Relaxed structures: P63/mmc Dy(0001) on P6/mmm TaB2(0001)

3 cells of Dy(0001) on 4 of TaB2(0001), with [01-10] along [11-20]; the film is strained by −1.7% and −1.7% in the plane and +1.4% along its normal. The learned potential PET-MAD placed the film on the substrate, for up to three pairs of terminations. DFT then relaxed up to 6 Å on each side of the interface, with the rest of the substrate held and the rest of the film rigid, and the same atoms of each slab alone.

The interface (B32Dy15Ta16), relaxed in r2SCAN+rVV10:
63
Lattice="6.1639 0 0 -3.082 5.3381 0 0 0 38.4" pbc="T T F"
Ta 1.539 2.668 6.681
Ta 4.621 2.668 6.681
Ta -0.002 5.338 6.681
Ta 3.08 5.338 6.681
B 1.54 0.89 8.233
B 4.621 0.89 8.233
B -0.002 1.778 8.233
B 3.08 1.778 8.233
B -0.001 3.559 8.233
B 3.08 3.559 8.233
B -1.543 4.447 8.233
B 1.539 4.447 8.233
Ta -1.541 2.668 9.899
Ta 1.541 2.668 9.899
Ta -3.082 5.337 9.899
Ta 0 5.337 9.899
B 1.541 0.89 11.555
B 4.623 0.89 11.555
B 0 1.779 11.555
B 3.082 1.779 11.555
B 0 3.559 11.555
B 3.082 3.559 11.555
B -1.541 4.448 11.555
B 1.541 4.448 11.555
Ta 0 0 13.21
Ta 3.082 0 13.21
Ta -1.541 2.669 13.21
Ta 1.541 2.669 13.21
B 1.541 0.89 14.849
B 4.622 0.89 14.849
B 3.082 1.778 14.849
B 0 3.56 14.849
B -1.54 4.449 14.849
B 1.541 4.449 14.849
B 0.001 1.779 14.859
B 3.081 3.559 14.859
Ta 0 0 16.463
Ta 3.082 0 16.455
Ta -1.541 2.669 16.464
Ta 1.541 2.669 16.463
B 1.552 0.883 18.161
B 4.613 0.883 18.159
B -0.002 1.781 18.16
B 3.081 1.767 18.159
B 0.001 3.571 18.159
B 3.084 3.558 18.16
B -1.531 4.456 18.159
B 1.53 4.455 18.161
Dy 0 0.001 20.036
Dy 1.542 2.669 20.036
Dy 4.622 2.668 20.042
Dy 0.001 5.336 22.88
Dy -0.002 1.78 23.327
Dy 3.087 3.555 23.327
Dy 5.14 0.001 25.991
Dy 2.058 1.781 25.991
Dy -1.024 3.56 25.991
Dy 0 1.773 28.893
Dy 3.082 3.552 28.893
Dy 0 5.332 28.893
Dy 2.057 1.767 31.674
Dy -1.025 3.547 31.674
Dy 2.057 5.326 31.674

The strained slab of P63/mmc Dy(0001) alone (Dy15), relaxed in r2SCAN+rVV10:
15
Lattice="6.1639 0 0 -3.082 5.3381 0 0 0 25.6" pbc="T T F"
Dy 2.045 1.771 7.231
Dy -1.037 3.551 7.234
Dy 2.045 5.33 7.232
Dy 3.079 0.004 9.977
Dy -0.003 1.784 9.977
Dy 3.079 3.563 9.977
Dy 5.131 0.001 12.804
Dy 2.049 1.78 12.804
Dy -1.033 3.56 12.804
Dy -0.009 1.773 15.706
Dy 3.073 3.552 15.706
Dy -0.009 5.332 15.706
Dy 2.048 1.767 18.487
Dy -1.034 3.547 18.487
Dy 2.048 5.326 18.487

The interface (B32Dy15Ta16), relaxed in r2SCAN+rVV10:
63
Lattice="6.1639 0 0 -3.082 5.3381 0 0 0 40.32" pbc="T T F"
B 1.542 0.887 7.321
B 4.624 0.887 7.321
B 0.002 1.778 7.321
B 3.084 1.778 7.321
B 0.001 3.556 7.321
B 3.083 3.556 7.321
B -1.539 4.447 7.321
B 1.543 4.447 7.321
Ta 1.541 2.667 8.95
Ta 4.623 2.667 8.95
Ta 0 5.336 8.95
Ta 3.082 5.336 8.95
B 1.54 0.89 10.586
B 4.622 0.89 10.586
B 0 1.779 10.586
B 3.082 1.779 10.586
B -0.001 3.559 10.586
B 3.081 3.559 10.586
B -1.541 4.448 10.586
B 1.541 4.448 10.586
Ta 0 0 12.227
Ta 3.082 0 12.227
Ta -1.541 2.669 12.227
Ta 1.541 2.669 12.227
B 1.541 0.89 13.882
B 4.623 0.89 13.882
B 0 1.779 13.882
B 3.082 1.779 13.882
B 0 3.559 13.882
B 3.082 3.559 13.882
B -1.541 4.448 13.882
B 1.541 4.448 13.882
Ta 3.086 0.007 15.529
Ta -1.54 2.67 15.529
Ta 1.537 2.667 15.53
Ta 3.082 5.334 15.53
B 1.541 0.89 17.187
B 4.625 0.893 17.195
B -0.003 1.779 17.194
B 3.084 1.783 17.195
B -0.006 3.562 17.195
B 3.083 3.556 17.194
B -1.536 4.445 17.194
B 1.541 4.449 17.188
Ta 3.099 0.031 18.727
Ta 1.509 2.671 18.714
Ta -3.064 5.311 18.711
Ta 4.621 2.666 18.774
Dy 5.574 0.924 21.44
Dy 2.659 2.603 21.44
Dy -0.574 4.309 21.438
Dy 3.569 0.809 24.308
Dy 0.495 2.593 24.302
Dy 3.569 4.378 24.302
Dy 5.627 0.815 27.084
Dy 2.545 2.594 27.084
Dy -0.537 4.374 27.084
Dy 3.569 0.807 29.986
Dy 0.487 2.587 29.986
Dy 3.569 4.366 29.986
Dy 5.626 0.802 32.767
Dy 2.544 2.581 32.767
Dy -0.538 4.36 32.767
